Relaxed crystal structures

Bi3S4 (R-3m), relaxed in r2SCAN+rVV10:
{"group": "R-3m", "cell": {"a": 4.179, "c": 36.36}, "sites": [["Bi", "3a", 0, 0, 0], ["Bi", "6c", 0, 0, 0.4282], ["S", "6c", 0, 0, 0.1298], ["S", "6c", 0, 0, 0.291]]}

Ba2La2Bi3 (R-3m), relaxed in r2SCAN+rVV10:
{"group": "R-3m", "cell": {"a": 4.813, "c": 47.324}, "sites": [["Bi", "3a", 0, 0, 0], ["Bi", "6c", 0, 0, 0.412], ["Ba", "6c", 0, 0, 0.1202], ["La", "6c", 0, 0, 0.294]]}

Ba2La2Bi3 (R-3m), relaxed in r2SCAN+rVV10:
{"group": "R-3m", "cell": {"a": 4.826, "c": 46.171}, "sites": [["Bi", "3a", 0, 0, 0], ["Bi", "6c", 0, 0, 0.2529], ["Ba", "6c", 0, 0, 0.1228], ["La", "6c", 0, 0, 0.3736]]}

Ba2La2Bi3 (R-3m), relaxed in r2SCAN:
{"group": "R-3m", "cell": {"a": 4.856, "c": 46.793}, "sites": [["Bi", "3a", 0, 0, 0], ["Bi", "6c", 0, 0, 0.2536], ["Ba", "6c", 0, 0, 0.1215], ["La", "6c", 0, 0, 0.3732]]}

Ba2Y2Bi3 (R-3m), relaxed in r2SCAN+rVV10:
{"group": "R-3m", "cell": {"a": 4.667, "c": 45.265}, "sites": [["Bi", "3a", 0, 0, 0], ["Bi", "6c", 0, 0, 0.2569], ["Ba", "6c", 0, 0, 0.1211], ["Y", "6c", 0, 0, 0.3717]]}

Ca2Y2Bi3 (R-3m), relaxed in r2SCAN+rVV10:
{"group": "R-3m", "cell": {"a": 4.545, "c": 41.914}, "sites": [["Bi", "3a", 0, 0, 0], ["Bi", "6c", 0, 0, 0.4184], ["Ca", "6c", 0, 0, 0.1243], ["Y", "6c", 0, 0, 0.2908]]}

Sr2La2Bi3 (R-3m), relaxed in r2SCAN+rVV10:
{"group": "R-3m", "cell": {"a": 4.786, "c": 43.397}, "sites": [["Bi", "3a", 0, 0, 0], ["Bi", "6c", 0, 0, 0.2471], ["Sr", "6c", 0, 0, 0.1265], ["La", "6c", 0, 0, 0.3765]]}

Ba2La2Bi2Sb (R-3m), relaxed in r2SCAN+rVV10:
{"group": "R-3m", "cell": {"a": 4.801, "c": 46.066}, "sites": [["Sb", "3a", 0, 0, 0], ["Bi", "6c", 0, 0, 0.2534], ["Ba", "6c", 0, 0, 0.1225], ["La", "6c", 0, 0, 0.3726]]}

Ba2Pr2Bi3 (R-3m), relaxed in r2SCAN+rVV10:
{"group": "R-3m", "cell": {"a": 4.774, "c": 45.9}, "sites": [["Bi", "3a", 0, 0, 0], ["Bi", "6c", 0, 0, 0.2538], ["Ba", "6c", 0, 0, 0.1224], ["Pr", "6c", 0, 0, 0.3729]]}

Ba2Sr2AuBi2 (R-3m), relaxed in r2SCAN+rVV10:
{"group": "R-3m", "cell": {"a": 5.723, "c": 28.345}, "sites": [["Au", "3a", 0, 0, 0], ["Bi", "6c", 0, 0, 0.241], ["Sr", "6c", 0, 0, 0.1212], ["Ba", "6c", 0, 0, 0.3707]]}

Ba2Sr2Bi2I (R-3m), relaxed in r2SCAN+rVV10:
{"group": "R-3m", "cell": {"a": 5.312, "c": 37.471}, "sites": [["I", "3a", 0, 0, 0], ["Bi", "6c", 0, 0, 0.2313], ["Sr", "6c", 0, 0, 0.1356], ["Ba", "6c", 0, 0, 0.3872]]}

Ba2Nd2Bi3 (R-3m), relaxed in r2SCAN+rVV10:
{"group": "R-3m", "cell": {"a": 4.749, "c": 45.771}, "sites": [["Bi", "3a", 0, 0, 0], ["Bi", "6c", 0, 0, 0.2545], ["Ba", "6c", 0, 0, 0.1222], ["Nd", "6c", 0, 0, 0.3726]]}

Ba2La2Bi3 (P213), relaxed in r2SCAN+rVV10:
{"group": "P2_13", "cell": {"a": 10.203}, "sites": [["La", "4a", 0.072, 0.072, 0.072], ["La", "4a", 0.3212, 0.3212, 0.3212], ["Ba", "4a", 0.5685, 0.5685, 0.5685], ["Ba", "4a", 0.8169, 0.8169, 0.8169], ["Bi", "12b", 0.3742, 0.0089, 0.2611]]}

Ba2La2Bi3 (P1), relaxed in r2SCAN+rVV10:
{"group": "P1", "cell": {"a": 8.773, "b": 8.889, "c": 14.421, "alpha": 89.93, "beta": 89.85, "gamma": 71.02}, "sites": [["Ba", "1a", 0, 0, 0], ["Ba", "1a", 0.0128, 0.4963, 0.1422], ["Ba", "1a", 0.0498, 0.3149, 0.8187], ["Ba", "1a", 0.2587, 0.258, 0.3965], ["Ba", "1a", 0.4351, 0.2126, 0.0738], ["Ba", "1a", 0.5036, 0.0024, 0.639], ["Ba", "1a", 0.7598, 0.2564, 0.2474], ["Ba", "1a", 0.9363, 0.2122, 0.5723], ["La", "1a", 0.0401, 0.8168, 0.3247], ["La", "1a", 0.2573, 0.7474, 0.7501], ["La", "1a", 0.4367, 0.7159, 0.0685], ["La", "1a", 0.5182, 0.5137, 0.4997], ["La", "1a", 0.5395, 0.8229, 0.327], ["La", "1a", 0.5443, 0.3232, 0.8185], ["La", "1a", 0.7569, 0.7407, 0.8864], ["La", "1a", 0.9363, 0.7135, 0.5786], ["Bi", "1a", 0.1944, 0.0483, 0.2026], ["Bi", "1a", 0.1963, 0.575, 0.9415], ["Bi", "1a", 0.2424, 0.8653, 0.5088], ["Bi", "1a", 0.2596, 0.4049, 0.6357], ["Bi", "1a", 0.3756, 0.5316, 0.2626], ["Bi", "1a", 0.3876, 0.9951, 0.8832], ["Bi", "1a", 0.6778, 0.5729, 0.6976], ["Bi", "1a", 0.697, 0.0594, 0.4408], ["Bi", "1a", 0.7356, 0.3994, 0.9994], ["Bi", "1a", 0.7399, 0.8691, 0.1357], ["Bi", "1a", 0.8678, 0.5288, 0.3894], ["Bi", "1a", 0.8699, 0.9992, 0.7601]]}
